Relaxed structures from a DFT study of these cases:
- HfCl4 adsorbed on a full inhibitor layer of butanethiol (bound by BuSH → C4H9S* + ½ H2; 6.1 per nm²) on bare Co(0001)
- the reaction [C4H9S]* + HfCl4 → Cl* + [C4H9S]HfCl3 at a full inhibitor layer of butanethiol (bound by BuSH → C4H9S* + ½ H2; 6.1 per nm²) on bare Co(0001)
- the reaction HfCl4 → HfCl3* + Cl* at a full inhibitor layer of butanethiol (bound by BuSH → C4H9S* + ½ H2; 6.1 per nm²) on bare Co(0001)
- HfCl4 adsorbed on a full inhibitor layer of butanethiol (bound by BuSH → C4H9S* + ½ H2; 6.1 per nm²), less one molecule per cell, on bare Co(0001)
- the reaction [C4H9S]* + HfCl4 → Cl* + [C4H9S]HfCl3 at a full inhibitor layer of butanethiol (bound by BuSH → C4H9S* + ½ H2; 6.1 per nm²), less one molecule per cell, on bare Co(0001)
- the reaction HfCl4 → HfCl3* + Cl* at a full inhibitor layer of butanethiol (bound by BuSH → C4H9S* + ½ H2; 6.1 per nm²), less one molecule per cell, on bare Co(0001)

They can include metastable forms and reference structures, such as a clean host or a free molecule. Learned potentials proposed many of the starting structures, and made any amorphous part.

A slab (C32Cl4Co112H72HfS8, net moment 200.7 μB), relaxed in r2SCAN+rVV10 with the first 56 atoms held:
229
Lattice="13.0347 0 0 -6.5174 11.2884 0 0 0 32.5" pbc="T T F"
Co 3.724 0.537 6
Co 10.242 0.537 6
Co -0.466 1.344 6
Co 6.052 1.344 6
Co 1.862 2.15 6
Co 8.38 2.15 6
Co 4.19 2.957 6
Co 10.707 2.957 6
Co 0 3.763 6
Co 6.517 3.763 6
Co 2.328 4.569 6
Co 8.845 4.569 6
Co -1.862 5.375 6
Co 4.655 5.375 6
Co 0.465 6.182 6
Co 6.983 6.182 6
Co -3.724 6.988 6
Co 2.793 6.988 6
Co -1.397 7.794 6
Co 5.121 7.794 6
Co 0.931 8.601 6
Co 7.448 8.601 6
Co -3.259 9.407 6
Co 3.259 9.407 6
Co -0.931 10.213 6
Co 5.586 10.213 6
Co -5.121 11.02 6
Co 1.397 11.02 6
Co 5.121 0.269 8.001
Co 11.638 0.269 8.001
Co 0.931 1.075 8.001
Co 7.448 1.075 8.001
Co 3.259 1.881 8.001
Co 9.776 1.881 8.001
Co -0.931 2.688 8.001
Co 5.586 2.688 8.001
Co 1.397 3.494 8.001
Co 7.914 3.494 8.001
Co 3.724 4.3 8.001
Co 10.242 4.3 8.001
Co -0.465 5.107 8.001
Co 6.052 5.107 8.001
Co 1.862 5.913 8.001
Co 8.38 5.913 8.001
Co -2.328 6.719 8.001
Co 4.19 6.719 8.001
Co 0 7.526 8.001
Co 6.517 7.526 8.001
Co -4.19 8.332 8.001
Co 2.328 8.332 8.001
Co -1.862 9.138 8.001
Co 4.655 9.138 8.001
Co 0.466 9.945 8.001
Co 6.983 9.945 8.001
Co -3.724 10.751 8.001
Co 2.793 10.751 8.001
Co 10.27 0.542 10.017
Co 6.514 3.78 10.041
Co 2.795 6.991 10.046
Co 5.137 7.776 10.044
Co 3.278 9.404 10.027
Co 5.618 10.207 10.047
Co 3.737 0.542 10.092
Co -0.451 1.346 10.074
Co 6.069 1.358 10.054
Co 1.876 2.155 10.075
Co 8.392 2.173 10.056
Co 4.174 2.97 10.06
Co 10.716 2.981 10.077
Co 0.008 3.763 10.062
Co 2.313 4.571 10.057
Co 8.86 4.586 10.101
Co -1.872 5.356 10.095
Co 4.647 5.378 10.066
Co 0.457 6.195 10.06
Co 6.986 6.175 10.076
Co -3.728 7.004 10.063
Co -1.397 7.79 10.053
Co 0.923 8.6 10.07
Co 7.469 8.587 10.093
Co -3.256 9.409 10.091
Co -0.914 10.247 10.064
Co -5.087 11.03 10.062
Co 1.412 11.036 10.055
Co 4.657 9.097 11.942
Co 2.822 10.762 11.935
Co 11.648 0.252 12.013
Co 0.992 1.063 12.001
Co 7.466 1.107 11.969
Co 9.82 1.819 11.977
Co 3.287 1.88 12.049
Co -0.943 2.679 12.004
Co 5.556 2.711 11.955
Co 7.827 3.511 11.979
Co 3.669 4.293 11.993
Co -0.441 5.141 11.995
Co 5.997 5.096 12.01
Co 1.862 5.911 11.986
Co 8.408 5.991 12.034
Co -2.34 6.714 11.99
Co 4.167 6.745 12.011
Co -0.01 7.545 12.02
Co 6.514 7.523 12.038
Co 2.325 8.351 11.962
Co -1.787 9.149 11.956
Co 0.506 9.992 12.027
Co 7.048 9.967 11.991
Co 5.192 0.319 12.079
Co 1.355 3.475 12.055
Co -4.149 8.374 12.106
Co -3.674 10.736 12.055
Co 10.145 4.231 12.221
S 9.037 2.843 13.717
S 5.576 9.985 13.716
S 0.367 2.317 13.772
S -1.867 5.445 13.782
S 3.227 5.734 13.771
S 6.992 5.925 13.824
Cl 2.092 9.684 13.818
S 4.296 1.4 14.011
S -3.495 9.642 14.062
Cl -0.444 8.099 14.411
Hf -0.959 10.478 14.565
H 3.857 11.256 14.785
H 4.363 3.646 14.855
H 1.168 6.121 14.969
H 5.24 7.06 15.007
H 2.259 7.503 15.03
H -5.462 10.675 14.981
H 5.936 2.852 15.091
H 6.75 7.979 15.065
C 4.84 10.93 15.12
C 4.857 2.731 15.188
H 0.393 4.2 15.235
C 2.199 6.422 15.15
C 6.316 6.988 15.185
H -2.751 7.204 15.158
H 11.995 0.517 15.265
C 0.858 3.214 15.314
H 1.943 3.325 15.269
H 9.374 5.697 15.304
C -2.66 6.128 15.308
C 9.685 2.73 15.449
H 10.669 3.199 15.395
C -4.489 10.439 15.41
Cl 7.25 0.617 15.495
H 2.556 0.087 15.602
H 9.814 1.661 15.605
H 4.196 9.15 16.132
H 7.776 2.987 16.399
H -0.829 6.154 16.413
C 4.77 10.057 16.355
H -0.688 2.344 16.523
C 8.809 3.305 16.547
H 8.811 4.394 16.525
H 6.318 5.311 16.523
C -1.857 5.799 16.55
C 2.694 5.992 16.51
C 6.645 6.356 16.529
H 0.834 1.472 16.577
H 3.338 2.198 16.612
C 4.43 2.295 16.581
C 0.399 2.477 16.56
H 3.781 6.091 16.55
H 7.676 8.843 16.551
H 5.779 9.733 16.617
H -1.798 4.714 16.687
H 2.478 4.935 16.672
H 7.732 6.339 16.657
C -4.566 9.581 16.658
H 4.828 1.299 16.787
H -3.64 9.02 16.772
Cl -1.413 10 16.916
H 3.091 10.993 17.302
H 0.96 6.804 17.492
H 2.326 7.883 17.461
C 4.143 10.795 17.532
H 11.147 0.482 17.641
H 5.974 3.365 17.608
H 4.441 4.211 17.592
C 2.048 6.833 17.609
H 4.94 7.146 17.596
C 4.893 3.221 17.699
C 6.023 7.08 17.722
H -2.383 7.531 17.697
H 6.369 8.113 17.75
C 0.766 3.218 17.843
H 0.357 4.234 17.802
C -2.442 6.445 17.803
H 9.19 1.728 17.949
C 9.304 2.813 17.908
H 1.853 3.33 17.896
H -3.506 6.196 17.881
C -4.778 10.421 17.916
H -5.785 10.856 17.91
H -4.076 11.262 17.892
H 10.379 3.012 17.989
H 3.784 9.049 18.777
C 4.256 10.032 18.846
H -0.67 6.304 19.048
C 2.43 6.38 19.013
H -0.811 2.377 19.08
C 0.274 2.511 19.099
C 4.573 2.64 19.071
H 7.522 3.19 19.086
C 8.584 3.441 19.092
H 8.669 4.528 19.079
H 6.008 5.38 19.076
C -1.724 6.016 19.076
C 6.351 6.416 19.05
H 5.302 9.877 19.122
H 0.726 1.522 19.196
H 5.063 1.672 19.202
H 3.498 2.481 19.192
H -1.768 4.932 19.212
H 2.104 5.353 19.197
H 3.512 6.409 19.16
H 7.429 6.41 19.227
H -3.533 9.247 19.233
C -4.556 9.63 19.199
H 7.801 8.777 19.271
H 3.773 10.575 19.66
H 1.974 7.017 19.773
H 4.901 3.3 19.876
H 5.884 6.947 19.883
H 0.521 3.083 19.996
H 9.001 3.086 20.037
H -2.17 6.481 19.958
H -4.712 10.252 20.083

A slab (C32Cl4Co112H72HfS8, net moment 200.7 μB), relaxed in r2SCAN+rVV10 with the first 56 atoms held:
229
Lattice="13.0347 0 0 -6.5174 11.2884 0 0 0 32.5" pbc="T T F"
Co 3.724 0.537 6
Co 10.242 0.537 6
Co -0.466 1.344 6
Co 6.052 1.344 6
Co 1.862 2.15 6
Co 8.38 2.15 6
Co 4.19 2.957 6
Co 10.707 2.957 6
Co 0 3.763 6
Co 6.517 3.763 6
Co 2.328 4.569 6
Co 8.845 4.569 6
Co -1.862 5.375 6
Co 4.655 5.375 6
Co 0.465 6.182 6
Co 6.983 6.182 6
Co -3.724 6.988 6
Co 2.793 6.988 6
Co -1.397 7.794 6
Co 5.121 7.794 6
Co 0.931 8.601 6
Co 7.448 8.601 6
Co -3.259 9.407 6
Co 3.259 9.407 6
Co -0.931 10.213 6
Co 5.586 10.213 6
Co -5.121 11.02 6
Co 1.397 11.02 6
Co 5.121 0.269 8.001
Co 11.638 0.269 8.001
Co 0.931 1.075 8.001
Co 7.448 1.075 8.001
Co 3.259 1.881 8.001
Co 9.776 1.881 8.001
Co -0.931 2.688 8.001
Co 5.586 2.688 8.001
Co 1.397 3.494 8.001
Co 7.914 3.494 8.001
Co 3.724 4.3 8.001
Co 10.242 4.3 8.001
Co -0.465 5.107 8.001
Co 6.052 5.107 8.001
Co 1.862 5.913 8.001
Co 8.38 5.913 8.001
Co -2.328 6.719 8.001
Co 4.19 6.719 8.001
Co 0 7.526 8.001
Co 6.517 7.526 8.001
Co -4.19 8.332 8.001
Co 2.328 8.332 8.001
Co -1.862 9.138 8.001
Co 4.655 9.138 8.001
Co 0.466 9.945 8.001
Co 6.983 9.945 8.001
Co -3.724 10.751 8.001
Co 2.793 10.751 8.001
Co 10.268 0.539 10.015
Co 6.066 1.358 10.047
Co 6.512 3.78 10.041
Co 3.274 9.398 10.036
Co 1.411 11.037 10.045
Co 3.732 0.543 10.09
Co -0.455 1.345 10.076
Co 1.873 2.152 10.068
Co 8.392 2.175 10.053
Co 4.171 2.97 10.058
Co 10.716 2.98 10.076
Co 0.001 3.76 10.06
Co 2.309 4.579 10.057
Co 8.861 4.587 10.099
Co -1.873 5.357 10.093
Co 4.65 5.385 10.06
Co 0.457 6.197 10.069
Co 6.987 6.172 10.075
Co -3.731 7.004 10.059
Co 2.792 6.985 10.068
Co -1.398 7.79 10.054
Co 5.132 7.777 10.057
Co 0.921 8.595 10.074
Co 7.464 8.587 10.094
Co -3.262 9.409 10.083
Co -0.918 10.247 10.054
Co 5.612 10.201 10.051
Co -5.095 11.028 10.066
Co -1.8 9.16 11.944
Co 2.817 10.766 11.926
Co 11.646 0.244 12.007
Co 0.988 1.063 12.004
Co 7.467 1.112 11.957
Co 9.829 1.816 11.973
Co -0.934 2.677 12.008
Co 5.561 2.708 11.95
Co 1.369 3.477 12.021
Co 7.831 3.508 11.977
Co 3.69 4.301 11.963
Co -0.444 5.135 11.998
Co 6 5.096 12.011
Co 1.838 5.906 12.024
Co 8.408 5.99 12.033
Co -2.344 6.714 11.986
Co 4.166 6.723 12.039
Co 6.513 7.519 12.029
Co -0.026 7.553 12.034
Co 2.322 8.358 11.984
Co 4.649 9.089 11.962
Co 0.494 9.995 12.005
Co 7.042 9.963 12.002
Co -3.683 10.74 12.047
Co 5.193 0.32 12.064
Co 3.287 1.882 12.054
Co -4.15 8.374 12.102
Co 10.143 4.226 12.22
S 9.047 2.834 13.714
S 5.567 9.997 13.735
S 0.41 2.361 13.761
S -1.876 5.445 13.773
S 7.039 5.846 13.832
S 3.114 5.873 13.836
Cl 2.008 9.776 13.82
S 4.315 1.353 13.994
S -3.431 9.61 14.033
Cl -0.401 8.032 14.422
Hf -0.854 10.447 14.541
H 4.308 3.615 14.807
H 3.836 11.227 14.832
H 5.298 7.036 14.954
H 1.766 7.497 14.971
H 6.813 7.943 15.02
H -5.393 10.644 14.957
H 5.902 2.872 15.068
C 6.366 6.959 15.15
C 4.862 10.999 15.118
H 11.957 0.637 15.152
C 4.826 2.717 15.154
H 1.973 3.454 15.227
H 0.397 4.27 15.181
C 2.683 6.991 15.247
H -2.718 7.214 15.156
C 0.893 3.301 15.281
H 9.386 5.722 15.311
C -2.642 6.137 15.307
H 3.478 7.737 15.3
H 10.676 3.186 15.401
C -4.422 10.403 15.389
Cl 7.236 0.682 15.53
C 9.681 2.738 15.454
H 2.627 0.048 15.58
H 9.785 1.669 15.625
H 4.465 9.242 16.284
H 7.767 3.067 16.373
H -0.805 6.145 16.41
C 4.937 10.221 16.415
C 4.396 2.281 16.546
H -0.607 2.379 16.511
C 0.475 2.557 16.537
C 8.809 3.347 16.538
H 8.849 4.434 16.514
H 6.37 5.299 16.508
H 1.74 5.494 16.452
C -1.836 5.8 16.546
C 6.653 6.356 16.516
H 0.949 1.57 16.553
H 3.305 2.182 16.575
C 2.509 6.261 16.555
H 7.687 8.861 16.571
C -4.508 9.552 16.643
H -1.79 4.715 16.686
H 7.731 6.387 16.705
H -3.613 8.939 16.734
H 5.984 10.029 16.657
H 4.798 1.286 16.751
H 3.433 5.737 16.821
Cl -1.352 9.945 16.877
H 3.196 11.038 17.359
H 4.851 7.045 17.472
H 1.087 7.58 17.493
H 11.173 0.691 17.613
H 5.935 3.362 17.568
H 4.394 4.194 17.558
H 2.735 8.136 17.595
C 4.268 10.956 17.568
C 4.857 3.208 17.663
C 5.928 7.067 17.656
C 2.113 7.236 17.665
H -2.358 7.54 17.681
H 6.202 8.123 17.668
C 0.82 3.318 17.814
H 1.893 3.532 17.835
H 0.318 4.291 17.797
C -2.417 6.455 17.797
H 9.105 1.762 17.949
C 9.262 2.842 17.908
H -3.48 6.207 17.882
C -4.631 10.414 17.897
H -5.574 10.973 17.876
H -3.831 11.162 17.88
H 10.343 3.001 18.008
H 4.113 9.252 18.911
C 4.487 10.278 18.915
C 4.544 2.624 19.035
H -0.636 6.335 19.022
C 6.234 6.459 19.017
H 0.953 1.609 19.144
H -0.651 2.337 19.073
C 0.42 2.559 19.072
H 7.474 3.284 19.054
C 8.544 3.499 19.077
H 8.666 4.583 19.063
H 5.933 5.411 19.064
C -1.688 6.04 19.066
C 2.252 6.63 19.056
H 5.05 1.664 19.167
H 3.472 2.45 19.155
H -1.726 4.957 19.213
H 1.647 5.726 19.158
H 7.305 6.501 19.231
H 7.721 8.842 19.236
H -3.567 9.096 19.236
C -4.533 9.604 19.181
H 5.55 10.239 19.168
H 3.29 6.351 19.256
H 3.974 10.816 19.715
H 4.864 3.29 19.84
H 5.717 6.996 19.815
H 1.937 7.332 19.831
H -2.126 6.512 19.949
H 0.64 3.136 19.973
H 8.933 3.134 20.03
H -4.628 10.24 20.064

A slab (C32Co112H72S8, net moment 200.6 μB), relaxed in r2SCAN+rVV10 with the first 56 atoms held:
224
Lattice="13.0347 0 0 -6.5174 11.2884 0 0 0 27.5" pbc="T T F"
Co 3.724 0.537 6
Co 10.242 0.537 6
Co -0.466 1.344 6
Co 6.052 1.344 6
Co 1.862 2.15 6
Co 8.38 2.15 6
Co 4.19 2.957 6
Co 10.707 2.957 6
Co 0 3.763 6
Co 6.517 3.763 6
Co 2.328 4.569 6
Co 8.845 4.569 6
Co -1.862 5.375 6
Co 4.655 5.375 6
Co 0.465 6.182 6
Co 6.983 6.182 6
Co -3.724 6.988 6
Co 2.793 6.988 6
Co -1.397 7.794 6
Co 5.121 7.794 6
Co 0.931 8.601 6
Co 7.448 8.601 6
Co -3.259 9.407 6
Co 3.259 9.407 6
Co -0.931 10.213 6
Co 5.586 10.213 6
Co -5.121 11.02 6
Co 1.397 11.02 6
Co 5.121 0.269 8.001
Co 11.638 0.269 8.001
Co 0.931 1.075 8.001
Co 7.448 1.075 8.001
Co 3.259 1.881 8.001
Co 9.776 1.881 8.001
Co -0.931 2.688 8.001
Co 5.586 2.688 8.001
Co 1.397 3.494 8.001
Co 7.914 3.494 8.001
Co 3.724 4.3 8.001
Co 10.242 4.3 8.001
Co -0.465 5.107 8.001
Co 6.052 5.107 8.001
Co 1.862 5.913 8.001
Co 8.38 5.913 8.001
Co -2.328 6.719 8.001
Co 4.19 6.719 8.001
Co 0 7.526 8.001
Co 6.517 7.526 8.001
Co -4.19 8.332 8.001
Co 2.328 8.332 8.001
Co -1.862 9.138 8.001
Co 4.655 9.138 8.001
Co 0.466 9.945 8.001
Co 6.983 9.945 8.001
Co -3.724 10.751 8.001
Co 2.793 10.751 8.001
Co 10.265 0.547 10.045
Co 10.721 2.955 10.045
Co 6.53 3.776 10.049
Co 2.318 4.581 10.05
Co 0.941 8.597 10.047
Co -3.251 9.416 10.045
Co 3.277 9.401 10.045
Co 1.422 11.032 10.043
Co 3.736 0.557 10.068
Co -0.45 1.357 10.072
Co 6.074 1.356 10.069
Co 1.88 2.157 10.058
Co 8.397 2.163 10.077
Co 4.2 2.968 10.057
Co -0.005 3.782 10.063
Co 8.837 4.578 10.052
Co -1.861 5.387 10.057
Co 4.668 5.386 10.058
Co 0.468 6.2 10.1
Co 6.999 6.184 10.068
Co -3.716 7 10.054
Co 2.81 6.98 10.075
Co -1.383 7.806 10.066
Co 5.131 7.786 10.066
Co 7.442 8.623 10.104
Co -0.92 10.239 10.052
Co 5.609 10.2 10.105
Co -5.131 11.021 10.101
Co 3.705 4.307 11.933
Co 10.224 4.301 11.929
Co 0.493 9.951 11.943
Co 2.806 10.733 11.947
Co 5.168 0.28 12.037
Co 11.629 0.27 11.999
Co 7.474 1.05 11.986
Co 0.979 1.107 12.006
Co 3.275 1.918 12.032
Co 9.827 1.882 12.028
Co -0.956 2.703 12.027
Co 5.59 2.693 11.995
Co 1.368 3.493 12.003
Co 7.916 3.493 12.024
Co -0.486 5.113 12.032
Co 6.021 5.076 12.01
Co 1.844 5.88 12.04
Co 8.443 5.946 12.021
Co -2.301 6.71 12.019
Co 4.201 6.729 12.043
Co 6.506 7.519 12.019
Co -4.151 8.311 11.968
Co 2.306 8.319 11.98
Co 4.619 9.109 12.016
Co -1.836 9.181 11.96
Co -3.671 10.769 11.98
Co -0.012 7.598 12.059
Co 7.078 9.959 12.273
S 4.601 1.703 13.82
S 8.582 2.303 13.824
S 0.372 2.435 13.789
S 7.077 5.916 13.786
S -0.885 6.502 13.802
S -4.244 9.777 13.835
S 5.277 10.215 13.797
S 3.022 6.289 13.892
H 4.636 3.901 14.835
H -2.797 7.507 14.934
H 1.459 7.852 14.894
H 6.909 8.062 14.933
H 6.178 3.052 15.049
H 10.419 3.334 14.999
H 8.943 4.337 15.041
H 0.562 4.5 15.013
H 3.132 8.462 14.963
H 2.64 0.49 15.091
C 5.092 2.948 15.117
C 2.496 7.585 15.113
H 3.479 11.074 15.146
H 11.443 0.812 15.228
C 9.338 3.327 15.174
C 0.927 3.489 15.211
H 2.02 3.506 15.184
C -2.026 6.797 15.243
H 5.473 7.036 15.16
C 6.566 7.051 15.162
C -4.458 10.878 15.307
H -5.517 11.142 15.327
C 4.565 11.068 15.278
H -2.494 5.829 15.434
H -0.876 8.301 16.253
H -0.7 2.825 16.443
H 8.245 6.612 16.424
C -1.231 7.281 16.441
H 3.555 2.327 16.479
C 4.641 2.484 16.488
C 8.971 2.754 16.529
C 0.391 2.916 16.51
H 6.94 5.442 16.525
C 7.152 6.515 16.457
C 2.645 6.987 16.501
H 4.641 9.332 16.542
H -2.925 9.982 16.508
C 5.002 10.366 16.55
H 9.377 1.742 16.623
H 0.775 1.899 16.644
H 7.882 2.652 16.594
H 2.036 6.078 16.56
H -0.335 6.66 16.555
H 3.683 6.658 16.639
C -4.001 10.187 16.574
H 6.094 10.296 16.57
H 5.093 1.511 16.716
H -4.497 9.212 16.658
H 4.528 4.454 17.35
H 1.214 8.227 17.52
C 4.992 3.487 17.585
H 6.074 3.66 17.583
H 10.549 3.757 17.599
H 9.024 4.621 17.582
H 0.283 4.746 17.636
H -2.939 7.852 17.622
C 2.259 7.929 17.635
H 2.845 8.851 17.564
H 2.721 0.695 17.744
C 9.463 3.623 17.681
C 0.754 3.761 17.727
H 1.836 3.942 17.733
H 5.52 7.132 17.715
C -2.045 7.232 17.732
C 6.613 7.21 17.703
H 6.834 8.281 17.658
H 11.418 0.82 17.802
C -4.299 11.014 17.822
C 4.522 11.079 17.811
H 3.429 11.155 17.794
H -2.399 6.208 17.887
H -5.373 11.23 17.856
H -0.862 8.695 18.82
H 3.471 2.862 19.004
C 4.553 3.017 18.966
C 9.113 3.043 19.044
C 0.333 3.105 19.036
C 7.184 6.618 18.985
H 8.273 6.711 19.01
C 2.474 7.284 18.998
C -1.251 7.681 18.951
H -0.748 2.942 19.065
H 8.032 2.917 19.146
H 6.943 5.554 19.065
H 1.899 6.358 19.086
H -0.396 7.024 19.125
H 3.526 7.026 19.149
H 4.587 9.353 19.125
H -2.804 10.127 19.117
C -3.879 10.319 19.109
C 4.966 10.377 19.088
H 0.814 2.131 19.157
H 5.029 2.067 19.224
H 9.572 2.061 19.183
H -4.386 9.356 19.22
H 6.056 10.324 19.151
H 4.811 3.743 19.739
H 2.171 7.945 19.813
H 0.6 3.72 19.898
H 9.451 3.691 19.856
H 6.785 7.119 19.87
H -1.867 7.676 19.853
H -4.117 10.925 19.986
H 4.608 10.901 19.976

A slab (C28ClCo112H63S7, net moment 201.5 μB), relaxed in r2SCAN+rVV10 with the first 56 atoms held:
211
Lattice="13.0347 0 0 -6.5174 11.2884 0 0 0 32.5" pbc="T T F"
Co 3.724 0.537 6
Co 10.242 0.537 6
Co -0.466 1.344 6
Co 6.052 1.344 6
Co 1.862 2.15 6
Co 8.38 2.15 6
Co 4.19 2.957 6
Co 10.707 2.957 6
Co 0 3.763 6
Co 6.517 3.763 6
Co 2.328 4.569 6
Co 8.845 4.569 6
Co -1.862 5.375 6
Co 4.655 5.375 6
Co 0.465 6.182 6
Co 6.983 6.182 6
Co -3.724 6.988 6
Co 2.793 6.988 6
Co -1.397 7.794 6
Co 5.121 7.794 6
Co 0.931 8.601 6
Co 7.448 8.601 6
Co -3.259 9.407 6
Co 3.259 9.407 6
Co -0.931 10.213 6
Co 5.586 10.213 6
Co -5.121 11.02 6
Co 1.397 11.02 6
Co 5.121 0.269 8.001
Co 11.638 0.269 8.001
Co 0.931 1.075 8.001
Co 7.448 1.075 8.001
Co 3.259 1.881 8.001
Co 9.776 1.881 8.001
Co -0.931 2.688 8.001
Co 5.586 2.688 8.001
Co 1.397 3.494 8.001
Co 7.914 3.494 8.001
Co 3.724 4.3 8.001
Co 10.242 4.3 8.001
Co -0.465 5.107 8.001
Co 6.052 5.107 8.001
Co 1.862 5.913 8.001
Co 8.38 5.913 8.001
Co -2.328 6.719 8.001
Co 4.19 6.719 8.001
Co 0 7.526 8.001
Co 6.517 7.526 8.001
Co -4.19 8.332 8.001
Co 2.328 8.332 8.001
Co -1.862 9.138 8.001
Co 4.655 9.138 8.001
Co 0.466 9.945 8.001
Co 6.983 9.945 8.001
Co -3.724 10.751 8.001
Co 2.793 10.751 8.001
Co 3.749 0.55 10.025
Co 1.871 2.164 10.045
Co 4.206 2.979 10.029
Co -1.846 5.384 10.048
Co -3.721 6.98 10.035
Co 0.935 8.611 10.043
Co 3.274 9.413 10.05
Co 10.258 0.553 10.05
Co 6.064 1.343 10.058
Co -0.45 1.357 10.061
Co 8.396 2.145 10.074
Co 10.727 2.957 10.056
Co 0.006 3.774 10.079
Co 6.54 3.775 10.057
Co 2.326 4.587 10.05
Co 8.851 4.568 10.057
Co 4.67 5.393 10.067
Co 0.472 6.193 10.085
Co 6.995 6.179 10.073
Co 2.81 6.983 10.071
Co -1.4 7.823 10.083
Co 5.126 7.79 10.064
Co 7.44 8.628 10.09
Co -3.237 9.409 10.07
Co -0.939 10.212 10.123
Co 5.61 10.204 10.092
Co -5.136 11.025 10.082
Co 1.401 11.029 10.06
Co 3.297 1.892 11.929
Co 5.584 2.713 11.946
Co 3.719 4.29 11.946
Co 10.241 4.303 11.938
Co -4.161 8.274 11.939
Co -3.698 10.822 11.942
Co 2.807 10.759 11.941
Co 5.136 0.321 12.04
Co 11.653 0.27 11.983
Co 0.969 1.111 11.982
Co 7.425 1.098 12.025
Co 9.85 1.91 12.047
Co 1.428 3.507 12.016
Co 7.923 3.492 12
Co 6.007 5.08 12.031
Co 1.859 5.896 12.046
Co 8.441 5.921 12.018
Co -2.301 6.704 11.991
Co 6.505 7.52 12.009
Co -0.007 7.569 11.986
Co 2.308 8.339 11.957
Co 4.636 9.128 12.008
Co 0.509 9.957 12
Co -0.931 2.689 12.053
Co -0.471 5.108 12.055
Co 4.2 6.734 12.063
Co -1.896 9.157 12.245
Co 7.101 9.963 12.28
S 8.583 1.587 13.841
S 0.459 2.595 13.788
S 7.033 6.018 13.772
S -0.93 6.504 13.782
S -4.139 9.679 13.762
S 5.378 10.228 13.793
S 2.93 6.525 13.926
Cl -0.716 10.328 13.981
H 2.924 8.876 14.543
H 1.286 8.186 14.582
H 8.393 3.821 14.818
H 3.436 0.203 14.924
C 2.328 8.014 14.86
H -2.843 7.345 15.021
H 6.999 8.084 15.03
H 11.816 0.925 15.122
H 0.858 4.58 15.092
H 5.439 7.227 15.092
C 8.136 2.814 15.157
H -2.629 5.595 15.214
C -2.11 6.559 15.222
C 6.523 7.112 15.181
C -3.889 10.813 15.206
H 1.699 0.096 15.267
H 7.051 2.758 15.277
C 0.384 3.625 15.328
C 4.901 11.207 15.285
H 3.811 11.265 15.268
H -0.679 3.794 15.522
H 9.954 2.503 16.255
H 2.126 2.782 16.258
C 8.873 2.437 16.432
C 2.455 7.791 16.354
H -2.619 9.536 16.365
C 1.062 2.917 16.483
H 6.499 5.453 16.541
H 8.03 6.313 16.47
C 6.942 6.454 16.481
C -1.343 6.794 16.509
H -0.874 7.784 16.474
C -3.581 10.049 16.474
H 6.521 10.493 16.503
H 0.64 1.911 16.597
H -0.524 6.069 16.582
H 1.86 6.918 16.649
H 3.496 7.557 16.609
H -4.338 9.27 16.629
H 5.048 9.554 16.648
C 5.428 10.577 16.558
H 8.667 1.387 16.674
H 2.563 9.891 16.793
H 0.95 9.23 16.892
C 1.997 9.018 17.137
H 8.619 4.371 17.326
H 3.723 0.468 17.524
C 8.495 3.324 17.612
H 11.888 1.132 17.676
H 1.346 4.681 17.681
H -2.711 5.695 17.75
C -2.225 6.678 17.748
C 6.557 7.257 17.719
H -3.03 7.419 17.698
H 5.47 7.394 17.744
H 6.99 8.261 17.654
C -3.547 10.977 17.684
C 11.558 0.093 17.797
H 2.01 0.209 17.758
H 7.429 3.197 17.834
C 0.896 3.687 17.79
H 10.467 0.133 17.877
H -0.173 3.855 17.973
C 2.166 8.847 18.639
H 10.391 3.191 18.654
H 2.579 2.796 18.828
C 9.327 3.037 18.855
H 3.211 8.663 18.9
C 1.511 2.967 18.983
H 8.097 6.444 19.009
C 7.013 6.582 19.007
C -1.437 6.854 19.039
H 1.586 7.995 19.001
H -2.274 9.767 18.955
C -3.26 10.235 18.982
H 6.724 10.779 19.029
H 1.04 1.993 19.135
H 6.555 5.596 19.117
H -0.669 6.081 19.134
H -0.932 7.823 19.062
C 5.631 10.8 19.075
H 9.204 2.004 19.191
H -3.995 9.443 19.153
H 1.837 9.732 19.187
H 5.292 9.774 19.232
H 9.047 3.694 19.682
H -3.289 10.907 19.842
H 1.393 3.542 19.903
H -2.084 6.794 19.917
H 6.747 7.175 19.884
H 11.862 0.098 19.951
